Relaxed structures from a DFT study of one CO molecule in organosilicate glass (SiCOH) with CH2 as a quarter of its bridges (modelled as Si32C16O48H32)

They can include metastable forms, forms that only their symmetry keeps from distorting, and reference structures, such as a clean host or a free molecule. Many lattices were held, and may come from another functional. Learned potentials proposed many of the starting structures, and made any amorphous part.

A cell of the film with one added CO (17 C, 32 H, 49 O and 32 Si atoms), relaxed in r2SCAN+rVV10:
130
Lattice="12.4767 0.0585 -0.1955 0.0595 11.8126 0.023 -0.1961 0.0232 11.8297" pbc="T T T"
Si 1.938 10.901 0.057
H 2.259 3.827 0.169
C 2.318 2.764 0.432
C 10.291 0.258 0.508
H 7.679 8.527 0.506
H 1.28 2.443 0.609
O 0.478 11.228 0.618
Si 6.721 6.268 0.693
H 9.392 11.579 0.75
H 10.16 1.316 0.771
H 8.907 7.339 0.931
H 7.451 3.919 0.967
H 2.468 5.866 1.016
O 5.186 6.744 1.105
C 7.877 7.661 1.154
O 2.94 10.724 1.313
O 5.338 11.775 1.259
Si 11.737 11.307 1.488
C 7.172 4.727 1.654
O 4.735 3.259 1.901
O 11.392 9.754 1.904
Si 3.222 2.678 2.048
H 11.956 5.058 2.023
C 2.519 6.239 2.046
H 1.952 7.181 2.06
Si 4.026 11.537 2.188
H 8.045 4.925 2.291
Si 4.284 6.628 2.468
O 3.323 1.145 2.608
Si 5.814 4.151 2.745
Si 7.858 8.259 2.907
C 12.221 0.454 2.964
H 0.817 0.604 3.038
H 11.72 1.431 2.969
C 12.35 4.963 3.043
O 2.377 3.557 3.122
O 6.633 9.297 3.177
Si 1.745 5.068 3.263
O 4.985 5.431 3.348
O 4.331 8.002 3.336
O 9.252 9.01 3.25
Si 10.863 9.077 3.284
H 12.136 3.933 3.369
O 11.511 7.608 3.471
O 4.409 10.66 3.475
Si 5.163 9.279 3.862
O 6.436 3.274 3.953
O 7.662 7.05 3.99
H 9.037 1.956 4.086
Si 11.459 6.131 4.184
O 9.873 5.719 4.363
O 11.311 10.022 4.51
H 9.78 3.447 4.639
O 2.17 5.651 4.723
Si 12.031 11.484 4.655
C 9.114 2.636 4.95
Si 8.551 6.299 5.13
Si 7.406 3.316 5.259
O 10.977 0.624 5.489
O 5.241 9.238 5.482
H 1.564 10.199 5.513
H 1.783 0.13 5.627
C 1.106 11.147 5.819
C 7.513 5.02 5.945
C 12.211 6.114 5.888
H 6.499 5.436 6.016
Si 9.865 1.518 6.227
Si 1.523 5.558 6.216
O 6.654 2.343 6.341
H 12.122 7.14 6.275
O 9.068 7.326 6.291
O 6.231 11.549 6.303
H 1.342 3.078 6.404
H 11.578 5.49 6.535
H 2.965 3.703 6.648
Si 6.034 9.986 6.672
O 8.622 0.602 6.757
C 1.908 3.868 6.916
O 7.492 9.316 6.851
Si 7.04 0.916 6.967
H 7.887 4.922 6.975
O 2.293 6.658 7.139
H 5.011 6.92 7.284
O 10.605 2.211 7.52
Si 8.456 8.203 7.516
O 11.644 10.492 7.599
Si 0.639 11.137 7.589
O 0.456 0.883 8.029
H 5.062 5.314 7.992
O 5.205 9.86 8.069
C 4.881 6.373 8.233
O 9.681 8.865 8.316
Si 11.864 1.945 8.526
O 7.585 7.268 8.519
O 1.674 10.307 8.53
O 6.715 0.981 8.557
Si 3.07 6.602 8.579
H -0.093 7.482 8.587
Si 1.707 3.706 8.748
Si 11.069 9.539 8.794
O 0.124 3.306 9.023
O 2.824 8.051 9.278
O 2.606 2.501 9.403
Si 6.22 6.945 9.389
C -0.102 8.233 9.388
Si 1.569 9.035 9.545
C 2.219 5.287 9.606
Si 5.732 9.848 9.61
O 7.266 10.433 9.62
O 9.012 0.587 9.736
Si 7.472 0.222 9.768
O 11.431 1.297 9.952
H 1.324 5.778 10.017
H 12.134 7.771 10.127
O 5.763 8.336 10.14
O 10.825 10.482 10.103
Si 10.378 0.189 10.519
H 2.859 5.046 10.465
H 7.602 5.335 10.581
O 4.892 10.813 10.612
H 5.919 4.88 10.665
C 6.594 5.748 10.734
Si 2.789 1.802 10.848
O 2.106 0.331 10.893
O 10.944 5.229 11.035
O 4.385 1.579 11.061
O 1.73 9.547 11.073
O 6.814 0.656 11.188
C 10.376 4.254 11.169
Si 5.263 0.302 11.493

A cell of the film with one added CO (17 C, 32 H, 49 O and 32 Si atoms), relaxed in r2SCAN+rVV10:
130
Lattice="12.4767 0.0585 -0.1955 0.0595 11.8126 0.023 -0.1961 0.0232 11.8297" pbc="T T T"
Si 1.967 10.903 0.049
H 2.281 3.844 0.149
C 2.327 2.781 0.415
C 10.319 0.254 0.501
H 7.642 8.563 0.502
H 1.286 2.469 0.582
O 0.502 11.21 0.609
Si 6.7 6.301 0.697
H 9.419 11.578 0.74
H 10.192 1.311 0.772
H 8.886 7.384 0.904
H 7.447 3.957 0.964
H 2.474 5.905 1.018
O 5.172 6.779 1.123
C 7.858 7.697 1.144
O 2.971 10.732 1.303
O 5.367 11.794 1.274
Si 11.764 11.299 1.482
C 7.162 4.761 1.654
O 4.733 3.281 1.899
O 11.415 9.749 1.909
Si 3.221 2.695 2.037
H 11.943 5.082 2.006
C 2.513 6.264 2.054
H 1.944 7.204 2.077
Si 4.042 11.554 2.189
H 8.034 4.964 2.29
Si 4.277 6.65 2.488
O 3.327 1.161 2.595
Si 5.812 4.169 2.746
H 11.752 1.436 2.944
Si 7.855 8.287 2.899
C 12.247 0.456 2.951
H 0.844 0.597 3.032
C 12.337 4.978 3.025
O 2.366 3.569 3.106
O 9.259 9.021 3.237
O 6.635 9.328 3.18
H 12.121 3.945 3.341
Si 1.733 5.08 3.252
Si 10.869 9.088 3.291
O 4.978 5.444 3.358
O 4.334 8.021 3.361
O 11.523 7.625 3.509
O 4.41 10.682 3.483
O 6.444 3.282 3.942
Si 5.168 9.304 3.872
O 7.654 7.078 3.98
H 9.054 1.989 4.088
Si 11.453 6.132 4.185
O 9.86 5.741 4.346
O 11.297 10.05 4.509
H 9.787 3.483 4.643
Si 12.04 11.499 4.646
O 2.157 5.655 4.716
C 9.126 2.668 4.955
Si 8.539 6.319 5.117
Si 7.41 3.339 5.255
O 10.994 0.653 5.472
O 5.253 9.267 5.492
H 1.556 10.186 5.492
H 1.802 0.113 5.61
C 1.115 11.141 5.804
C 7.485 5.049 5.918
H 6.466 5.459 5.94
C 12.194 6.048 5.894
Si 9.888 1.545 6.222
Si 1.522 5.544 6.212
O 6.665 2.365 6.34
O 9.063 7.338 6.282
O 6.262 11.574 6.302
H 1.399 3.06 6.393
H 12.046 7.036 6.351
H 11.581 5.349 6.483
H 3.01 3.722 6.636
Si 6.048 10.015 6.678
O 8.646 0.635 6.765
C 1.95 3.861 6.905
O 7.498 9.331 6.868
Si 7.062 0.945 6.971
H 7.819 4.965 6.962
O 2.278 6.657 7.132
H 5.024 6.958 7.265
O 10.652 2.22 7.511
Si 8.462 8.209 7.516
O 11.66 10.496 7.594
Si 0.659 11.132 7.576
O 0.491 0.878 8.017
H 5.091 5.343 7.952
O 5.214 9.909 8.073
C 4.894 6.396 8.205
O 9.699 8.862 8.307
Si 11.908 1.943 8.52
O 7.599 7.272 8.525
O 1.694 10.302 8.515
O 6.736 1.004 8.561
Si 3.082 6.603 8.559
H -0.072 7.482 8.593
Si 1.751 3.699 8.737
Si 11.084 9.54 8.785
O 0.17 3.3 9.015
C 8.933 3.814 9.187
O 2.838 8.048 9.265
O 2.649 2.494 9.39
Si 6.219 6.965 9.38
C -0.085 8.239 9.388
Si 1.59 9.037 9.537
C 2.26 5.281 9.594
Si 5.746 9.877 9.611
O 7.285 10.454 9.626
O 9.034 0.609 9.739
Si 7.492 0.242 9.771
O 11.461 1.289 9.939
H 1.365 5.761 10.018
O 9.634 3.886 10.079
H 12.151 7.784 10.132
O 5.766 8.36 10.122
O 10.831 10.482 10.093
H 2.913 5.043 10.444
Si 10.402 0.191 10.511
H 7.587 5.395 10.616
O 4.916 10.835 10.626
H 5.915 4.898 10.665
C 6.569 5.781 10.741
Si 2.812 1.81 10.845
O 2.127 0.34 10.89
O 4.406 1.595 11.081
O 1.767 9.552 11.061
O 6.839 0.679 11.194
Si 5.29 0.322 11.509

A cell of the film with one added CO (17 C, 32 H, 49 O and 32 Si atoms), relaxed in r2SCAN+rVV10:
130
Lattice="12.4767 0.0585 -0.1955 0.0595 11.8126 0.023 -0.1961 0.0232 11.8297" pbc="T T T"
Si 1.938 10.899 0.062
H 2.336 3.852 0.17
C 2.351 2.787 0.432
C 10.276 0.207 0.494
H 7.657 8.519 0.487
H 1.301 2.503 0.595
O 0.481 11.215 0.635
Si 6.709 6.257 0.66
H 9.406 11.465 0.702
H 10.076 1.244 0.791
H 7.414 3.901 0.924
H 8.895 7.331 0.886
H 2.457 5.876 1.018
O 5.177 6.732 1.088
C 7.867 7.647 1.123
O 5.337 11.771 1.248
O 2.947 10.7 1.31
Si 11.729 11.295 1.495
C 7.165 4.715 1.615
O 4.755 3.226 1.943
O 11.402 9.741 1.926
H 11.951 5.074 2.011
Si 3.231 2.671 2.06
C 2.517 6.238 2.052
H 1.953 7.182 2.08
H 8.057 4.907 2.226
Si 4.026 11.527 2.18
Si 4.287 6.621 2.461
O 3.309 1.13 2.599
Si 5.836 4.151 2.747
Si 7.852 8.228 2.88
C 12.184 0.472 2.959
H 0.772 0.659 3.037
H 11.645 1.428 2.954
C 12.341 4.971 3.033
O 2.375 3.552 3.124
O 6.641 9.284 3.144
O 9.26 8.939 3.244
C 8.384 0.094 3.28
Si 1.739 5.064 3.262
O 4.992 5.426 3.339
O 4.343 7.995 3.33
Si 10.867 9.075 3.308
H 12.115 3.94 3.35
O 7.3 0.334 3.513
O 11.563 7.632 3.532
O 4.421 10.655 3.465
Si 5.177 9.275 3.846
O 6.505 3.316 3.959
O 7.62 7.031 3.969
H 9.272 2.275 4.081
Si 11.461 6.133 4.19
O 9.86 5.771 4.338
O 11.26 10.056 4.523
O 2.159 5.644 4.725
Si 12.003 11.508 4.654
H 9.834 3.655 4.981
C 9.189 2.775 5.056
Si 8.537 6.332 5.12
Si 7.434 3.369 5.293
O 10.981 0.666 5.503
O 5.269 9.249 5.466
H 1.545 10.217 5.49
H 1.765 0.149 5.6
C 1.09 11.166 5.801
C 12.188 6.029 5.901
C 7.506 5.072 5.973
H 6.492 5.491 6.03
Si 1.517 5.535 6.22
Si 9.875 1.549 6.26
O 6.668 2.377 6.349
O 9.058 7.383 6.257
O 6.208 11.586 6.309
H 1.382 3.056 6.409
H 12.031 7.012 6.366
H 11.581 5.32 6.482
O 8.617 0.619 6.732
H 2.997 3.705 6.659
Si 6.035 10.016 6.662
O 7.509 9.38 6.843
C 1.937 3.855 6.92
Si 7.039 0.942 6.964
H 7.88 4.992 7.003
O 2.263 6.656 7.138
H 4.997 6.945 7.257
Si 8.453 8.243 7.497
O 10.603 2.203 7.575
O 11.648 10.493 7.58
Si 0.64 11.145 7.576
O 0.458 0.882 8.045
H 5.06 5.334 7.953
O 5.203 9.866 8.054
C 4.874 6.39 8.202
O 9.684 8.877 8.311
O 7.571 7.304 8.486
O 1.68 10.31 8.507
O 6.732 0.997 8.558
Si 11.879 1.948 8.557
Si 3.066 6.606 8.566
H -0.075 7.482 8.568
Si 1.729 3.701 8.752
Si 11.08 9.54 8.776
O 0.147 3.308 9.033
O 2.827 8.056 9.266
O 2.624 2.494 9.405
Si 6.213 6.96 9.36
C -0.093 8.234 9.368
Si 1.574 9.043 9.529
C 2.244 5.285 9.604
Si 5.729 9.854 9.596
O 7.266 10.434 9.605
O 9.028 0.572 9.724
Si 7.485 0.219 9.76
O 11.445 1.304 9.985
H 1.352 5.766 10.032
H 12.143 7.773 10.109
O 5.752 8.342 10.125
O 10.855 10.481 10.089
Si 10.393 0.179 10.515
H 2.9 5.048 10.451
H 5.93 4.877 10.611
H 7.608 5.358 10.55
O 4.894 10.821 10.598
C 6.592 5.753 10.696
O 2.112 0.343 10.918
Si 2.806 1.808 10.856
O 4.404 1.585 11.058
O 1.728 9.559 11.055
O 6.828 0.647 11.186
Si 5.273 0.302 11.486

A cell of the film with one added CO (17 C, 32 H, 49 O and 32 Si atoms), relaxed in r2SCAN+rVV10:
130
Lattice="12.4767 0.0585 -0.1955 0.0595 11.8126 0.023 -0.1961 0.0232 11.8297" pbc="T T T"
Si 1.982 10.899 0.022
H 2.337 3.851 0.125
C 2.364 2.787 0.391
C 10.339 0.258 0.479
H 1.316 2.49 0.547
H 7.683 8.507 0.472
O 0.524 11.226 0.59
H 10.22 1.317 0.742
Si 6.729 6.249 0.66
H 9.437 11.589 0.722
H 7.447 3.897 0.941
H 8.913 7.322 0.897
H 2.485 5.877 0.997
O 5.197 6.729 1.081
C 7.884 7.641 1.121
O 5.372 11.774 1.23
O 2.987 10.688 1.27
Si 11.783 11.303 1.459
C 7.182 4.712 1.625
O 4.758 3.238 1.906
O 11.432 9.751 1.874
Si 3.237 2.673 2.02
H 11.97 5.051 1.994
C 2.537 6.238 2.031
H 1.972 7.181 2.058
Si 4.051 11.527 2.148
H 8.064 4.912 2.248
O 3.314 1.126 2.539
Si 4.305 6.621 2.451
Si 5.836 4.142 2.735
C 12.263 0.446 2.934
H 11.768 1.426 2.937
Si 7.87 8.251 2.868
H 0.86 0.59 3.018
C 12.364 4.965 3.015
O 2.384 3.547 3.092
O 6.654 9.3 3.134
Si 1.76 5.061 3.239
O 9.27 8.996 3.188
Si 10.878 9.08 3.247
H 12.146 3.938 3.349
O 5.005 5.424 3.333
O 4.36 8 3.314
O 4.432 10.666 3.447
O 11.542 7.621 3.454
Si 5.189 9.284 3.83
O 6.476 3.276 3.942
O 7.674 7.059 3.972
H 9.09 1.963 4.062
Si 11.478 6.138 4.153
O 9.89 5.732 4.316
O 11.277 10.042 4.475
H 9.83 3.459 4.607
Si 12.049 11.475 4.62
O 2.182 5.645 4.7
C 9.167 2.648 4.924
Si 8.575 6.305 5.1
Si 7.458 3.321 5.239
O 3.893 1.716 5.382
H 1.813 0.035 5.542
O 11.043 0.653 5.462
O 5.28 9.253 5.45
H 1.532 10.114 5.5
C 1.113 11.09 5.777
C 7.549 5.023 5.923
C 12.218 6.113 5.862
H 6.53 5.428 5.99
Si 9.929 1.539 6.203
Si 1.534 5.576 6.195
O 6.73 2.339 6.33
H 12.103 7.13 6.263
O 9.108 7.321 6.263
O 6.33 11.543 6.255
C 3.819 1.179 6.381
H 1.423 3.092 6.377
H 11.593 5.466 6.494
H 3.008 3.798 6.649
Si 6.086 9.988 6.638
O 8.702 0.605 6.74
O 7.533 9.299 6.824
Si 7.122 0.909 6.945
C 1.943 3.902 6.907
H 7.923 4.934 6.953
O 2.308 6.682 7.108
H 5.05 6.935 7.237
O 10.663 2.236 7.494
Si 8.497 8.191 7.492
O 11.672 10.51 7.582
Si 0.672 11.142 7.553
H 5.092 5.324 7.937
O 0.505 0.893 7.98
O 5.253 9.884 8.033
C 4.915 6.382 8.182
O 9.722 8.859 8.289
O 6.771 0.965 8.527
Si 11.918 1.951 8.5
Si 3.105 6.617 8.538
O 7.627 7.257 8.496
H -0.048 7.488 8.538
O 1.711 10.317 8.492
Si 1.752 3.722 8.735
Si 11.108 9.538 8.765
O 0.177 3.307 9.016
O 2.873 8.067 9.238
C -0.057 8.234 9.343
O 2.659 2.516 9.376
Si 6.25 6.942 9.352
Si 1.611 9.043 9.502
C 2.269 5.307 9.582
Si 5.771 9.851 9.576
O 7.311 10.423 9.6
Si 7.52 0.21 9.746
O 9.059 0.579 9.714
O 11.48 1.282 9.914
H 1.377 5.798 9.998
H 12.184 7.767 10.082
O 5.792 8.335 10.095
O 10.864 10.467 10.085
H 2.918 5.076 10.436
Si 10.428 0.18 10.49
H 5.926 4.873 10.618
H 7.612 5.324 10.552
O 4.934 10.815 10.581
C 6.604 5.738 10.699
Si 2.839 1.812 10.82
O 2.154 0.341 10.875
O 4.434 1.584 11.034
O 1.762 9.552 11.029
O 6.858 0.65 11.164
Si 5.304 0.302 11.465

A cell of the film with one added CO (17 C, 32 H, 49 O and 32 Si atoms), relaxed in r2SCAN+rVV10:
130
Lattice="12.4767 0.0585 -0.1955 0.0595 11.8126 0.023 -0.1961 0.0232 11.8297" pbc="T T T"
Si 1.908 10.915 0.065
H 2.302 3.859 0.181
C 2.321 2.794 0.443
C 10.247 0.217 0.505
H 7.6 8.544 0.501
H 1.271 2.508 0.607
O 0.455 11.236 0.645
Si 6.676 6.273 0.678
H 9.377 11.479 0.719
H 10.049 1.256 0.8
H 7.393 3.922 0.944
H 8.851 7.372 0.9
H 2.422 5.898 1.032
O 5.14 6.739 1.101
C 7.821 7.676 1.139
O 2.921 10.721 1.309
O 5.312 11.78 1.269
Si 11.702 11.308 1.503
C 7.136 4.734 1.636
O 11.379 9.753 1.931
O 4.727 3.237 1.952
H 11.914 5.066 2.031
Si 3.201 2.683 2.07
C 2.482 6.255 2.067
H 1.919 7.199 2.101
Si 3.994 11.539 2.195
H 8.025 4.929 2.252
Si 4.255 6.631 2.476
O 3.28 1.143 2.614
Si 5.804 4.162 2.76
Si 7.818 8.258 2.897
C 12.149 0.485 2.97
H 11.605 1.439 2.965
O 8.44 0.121 3.115
H 0.736 0.678 3.05
O 2.346 3.566 3.132
C 12.309 4.976 3.052
O 9.232 8.961 3.246
O 6.611 9.319 3.177
Si 1.707 5.075 3.274
O 4.324 8.002 3.347
Si 10.839 9.086 3.31
C 7.36 0.291 3.434
H 12.089 3.948 3.382
O 4.957 5.434 3.354
O 11.53 7.64 3.531
O 4.369 10.658 3.479
Si 5.14 9.29 3.868
O 6.471 3.325 3.971
O 7.59 7.057 3.982
H 9.233 2.283 4.093
Si 11.428 6.146 4.2
O 9.826 5.784 4.351
O 11.231 10.065 4.527
O 2.127 5.655 4.737
Si 11.969 11.518 4.663
H 9.796 3.663 4.995
C 9.151 2.782 5.067
Si 8.503 6.348 5.13
Si 7.399 3.38 5.307
O 10.937 0.668 5.508
O 5.224 9.265 5.488
H 1.51 10.227 5.497
H 1.733 0.158 5.609
C 1.057 11.176 5.81
C 12.158 6.059 5.911
C 7.471 5.086 5.979
H 6.457 5.503 6.038
Si 1.485 5.552 6.232
Si 9.837 1.555 6.269
O 9.024 7.395 6.27
O 6.17 11.597 6.335
O 6.631 2.391 6.365
H 1.341 3.072 6.42
H 12.019 7.055 6.356
H 11.544 5.372 6.511
O 8.578 0.63 6.747
H 2.957 3.717 6.664
Si 5.995 10.027 6.684
C 1.898 3.869 6.93
O 7.465 9.383 6.864
Si 7.002 0.957 6.982
H 7.846 5.009 7.01
O 2.238 6.667 7.15
H 4.968 6.951 7.275
Si 8.418 8.251 7.511
O 10.572 2.208 7.581
O 11.616 10.503 7.59
Si 0.608 11.153 7.585
H 5.029 5.34 7.973
O 0.428 0.89 8.053
O 5.162 9.878 8.076
C 4.844 6.397 8.221
O 9.65 8.888 8.322
H 12.368 7.549 8.383
O 7.542 7.307 8.501
O 1.649 10.316 8.514
O 6.698 1.014 8.577
Si 11.847 1.955 8.565
Si 3.035 6.616 8.581
Si 1.696 3.713 8.763
Si 11.047 9.55 8.786
O 0.115 3.313 9.044
C 12.351 8.301 9.182
O 2.796 8.065 9.281
O 2.598 2.51 9.415
Si 6.184 6.967 9.377
Si 1.541 9.053 9.539
C 2.206 5.297 9.616
Si 5.695 9.863 9.614
O 7.23 10.447 9.618
O 8.996 0.581 9.737
Si 7.452 0.232 9.776
O 11.414 1.31 9.992
H 1.31 5.78 10.035
H 12.11 7.784 10.119
O 5.726 8.35 10.14
O 10.823 10.489 10.1
Si 10.361 0.187 10.526
H 2.856 5.062 10.468
H 5.905 4.885 10.632
H 7.582 5.371 10.572
O 4.862 10.826 10.622
C 6.565 5.764 10.716
O 2.078 0.355 10.914
Si 2.776 1.818 10.864
O 4.373 1.591 11.074
O 1.691 9.572 11.063
O 6.798 0.655 11.204
Si 5.243 0.309 11.505

A cell of the film with one added CO (17 C, 32 H, 49 O and 32 Si atoms), relaxed in r2SCAN+rVV10:
130
Lattice="12.0024 0.1335 0.069 0.1336 11.9619 -0.0575 0.0689 -0.0571 11.9627" pbc="T T T"
H 1.137 5.498 0.104
Si 3.2 9.643 0.084
H 7.182 0.165 0.154
H 4.365 7.591 0.389
C 4.735 8.632 0.351
O 10.42 10.007 0.447
O 5.241 2.761 0.626
C 8.251 11.791 0.558
H 8.768 0.713 0.701
O 1.885 1.766 1.06
O 6.349 5.011 1.452
Si 10.42 6.494 1.524
O 7.116 7.535 1.458
O 2.355 9.824 1.471
H 9.1 4.464 1.713
Si 5.942 8.656 1.751
C 2.496 1.302 1.898
Si 5.697 3.597 1.915
O 11.883 5.989 2.034
Si 10.456 9.578 2
O 10.234 7.987 2.13
O 6.65 10.082 2.069
C 9.076 5.446 2.201
Si 7.352 6.082 2.171
Si 7.907 11.113 2.235
O 11.891 10.01 2.587
O 6.8 2.737 2.708
Si 1.415 9.381 2.722
O 2.304 5.347 2.796
O 9.236 10.322 2.773
O 4.43 3.841 2.873
O 1.405 7.783 2.963
Si 0.972 6.224 3.115
O 5.162 8.167 3.107
H 9.289 5.283 3.267
O 7.43 0.275 3.403
O 6.861 6.254 3.732
H 4.206 11.784 3.696
Si 3.47 4.767 3.778
Si 7.168 1.784 3.966
O 1.941 10.126 4.044
H 9.171 3.124 4.061
Si 5.535 7.047 4.229
H 5.292 10.505 4.202
O 4.313 6.013 4.407
H 11.442 5.145 4.557
C 4.536 11.206 4.572
H 2.225 2.934 4.733
C 8.619 2.538 4.807
C 0.252 5.704 4.758
O 5.888 1.659 4.969
H 9.297 1.72 5.093
C 2.682 3.846 5.146
Si 3.058 10.287 5.191
H 11.782 6.689 5.336
O 5.845 7.761 5.651
O 3.449 8.802 5.735
Si 5.165 0.46 5.783
H 3.426 3.515 5.883
Si 1.35 4.826 5.984
H 9.641 5.631 6.02
H 7.907 5.893 6.173
Si 8.491 3.477 6.444
O 2.388 11.108 6.431
C 8.749 5.317 6.578
O 3.996 1.119 6.723
Si 4.694 8.316 6.655
O 6.386 11.744 6.752
O 1.985 5.984 6.922
H 11.065 0.279 7.009
O 0.505 3.807 6.952
H 6.104 3.617 7.151
O 9.788 2.876 7.252
H 9.508 11.864 7.285
Si 2.707 0.398 7.408
O 1.467 1.411 7.437
H 6.761 1.992 7.383
C 6.993 3.059 7.472
O 5.185 9.557 7.55
O 4.227 7.134 7.632
C 10.327 0.191 7.817
O 7.742 9.916 8.044
Si 6.312 10.647 7.956
Si 0.867 2.743 8.123
Si 2.734 6.747 8.114
H 11.336 6.257 8.237
Si 8.953 5.86 8.376
O 8.397 7.393 8.432
H 1.2 10.57 8.446
Si 10.096 1.906 8.517
O 1.894 8.07 8.498
O 10.201 9.357 8.54
O 3.213 11.835 8.834
H 10.941 4.695 8.892
Si 8.68 8.903 8.905
C 10.712 5.763 9.001
Si 10.849 10.813 8.969
O 11.561 2.461 9.056
O 1.997 3.354 9.095
Si 7.404 3.405 9.24
O 8.001 4.93 9.341
C 0.603 10.377 9.343
O 2.911 5.819 9.408
C 5.922 11.382 9.606
H 6.434 0.303 9.772
C 8.747 2.211 9.793
Si 1.199 8.703 9.836
H 8.316 1.244 10.074
H 0.906 11.128 10.083
Si 4.22 11.91 10.109
O 6.049 3.303 10.156
Si 2.341 4.519 10.181
O 10.017 11.343 10.287
O 12.08 7.8 10.442
H 6.289 10.666 10.352
O 4.149 1.49 10.625
Si 11.5 6.283 10.61
H 9.217 2.595 10.711
C 8.387 9.072 10.728
H 7.316 9.037 10.942
O 2.334 8.783 11.001
Si 4.787 2.896 11.072
O 3.599 3.992 11.07
C 0.846 4.977 11.138
H 8.801 8.17 11.202
H 5.356 8.613 11.363
O 3.641 11.027 11.358
H 0.349 4.049 11.46
Si 9.274 10.527 11.475
O 10.433 6.378 11.866

A cell of the film with one added CO (17 C, 32 H, 49 O and 32 Si atoms), relaxed in r2SCAN+rVV10:
130
Lattice="12.0024 0.1335 0.069 0.1336 11.9619 -0.0575 0.0689 -0.0571 11.9627" pbc="T T T"
H 1.125 5.493 0.115
Si 3.188 9.636 0.095
H 7.169 0.158 0.164
H 4.351 7.583 0.401
C 4.722 8.623 0.361
O 10.405 9.997 0.453
O 5.229 2.756 0.636
C 8.237 11.782 0.568
H 8.756 0.702 0.711
O 1.76 1.766 0.98
O 6.331 5.005 1.474
Si 10.406 6.484 1.534
O 7.103 7.526 1.469
O 2.346 9.817 1.483
H 9.085 4.453 1.734
C 2.394 1.332 1.817
Si 5.929 8.647 1.761
Si 5.682 3.588 1.929
O 11.869 5.981 2.045
Si 10.442 9.569 2.007
O 10.22 7.978 2.137
O 6.636 10.072 2.08
C 9.062 5.438 2.215
Si 7.338 6.075 2.186
Si 7.894 11.103 2.244
O 11.878 10.001 2.592
O 6.787 2.727 2.718
Si 1.402 9.373 2.731
O 2.291 5.336 2.807
O 9.224 10.314 2.782
O 4.415 3.826 2.888
O 1.394 7.774 2.971
Si 0.959 6.216 3.125
O 5.148 8.159 3.117
H 9.278 5.281 3.282
O 7.417 0.265 3.413
O 6.851 6.252 3.748
H 4.185 11.784 3.705
Si 3.457 4.757 3.79
Si 7.156 1.774 3.976
H 9.158 3.115 4.069
O 1.923 10.117 4.056
Si 5.522 7.041 4.241
H 5.273 10.502 4.205
O 4.301 6.003 4.415
H 11.428 5.14 4.568
C 4.518 11.202 4.579
C 8.608 2.527 4.816
H 2.214 2.926 4.752
C 0.238 5.697 4.768
O 5.876 1.651 4.979
H 9.287 1.71 5.101
C 2.67 3.84 5.161
Si 3.041 10.282 5.201
H 11.771 6.684 5.346
O 5.829 7.755 5.663
O 3.434 8.798 5.746
Si 5.151 0.452 5.792
H 3.414 3.513 5.9
Si 1.336 4.82 5.995
H 9.629 5.621 6.021
H 7.896 5.884 6.179
O 2.373 11.102 6.442
Si 8.48 3.467 6.452
C 8.739 5.308 6.583
O 3.984 1.112 6.734
Si 4.678 8.31 6.666
O 6.372 11.734 6.758
O 1.968 5.979 6.934
H 11.052 0.273 7.019
O 0.491 3.8 6.964
H 6.092 3.604 7.159
O 9.777 2.869 7.262
H 9.495 11.857 7.296
Si 2.695 0.392 7.419
O 1.456 1.406 7.447
H 6.754 1.981 7.391
C 6.982 3.048 7.481
O 4.211 7.127 7.642
O 5.169 9.55 7.562
C 10.314 0.185 7.827
O 7.728 9.906 8.05
Si 6.3 10.639 7.965
Si 0.854 2.737 8.134
Si 2.719 6.741 8.126
H 11.331 6.242 8.246
Si 8.945 5.852 8.38
O 8.388 7.385 8.435
Si 10.084 1.899 8.528
O 1.88 8.064 8.511
O 10.189 9.351 8.548
H 1.185 10.56 8.456
O 3.201 11.829 8.845
H 10.927 4.683 8.906
Si 8.668 8.895 8.911
C 10.702 5.753 9.01
Si 10.836 10.807 8.979
O 11.549 2.453 9.067
O 1.984 3.348 9.106
Si 7.393 3.398 9.248
O 7.991 4.923 9.341
O 2.898 5.812 9.419
C 0.589 10.371 9.355
C 5.912 11.376 9.614
H 6.422 0.299 9.776
C 8.736 2.205 9.803
Si 1.184 8.697 9.848
H 8.304 1.239 10.086
H 0.894 11.123 10.092
Si 4.21 11.903 10.118
O 6.039 3.299 10.166
Si 2.329 4.512 10.192
O 10 11.335 10.296
H 6.282 10.664 10.361
O 12.064 7.792 10.453
O 4.14 1.483 10.636
Si 11.487 6.275 10.62
H 9.206 2.591 10.72
C 8.373 9.062 10.734
H 7.301 9.026 10.946
O 2.318 8.777 11.014
Si 4.777 2.89 11.081
O 3.588 3.984 11.079
C 0.834 4.971 11.149
H 8.787 8.16 11.208
H 5.344 8.602 11.374
O 3.631 11.019 11.366
H 0.337 4.043 11.473
Si 9.259 10.517 11.483
O 10.419 6.366 11.876
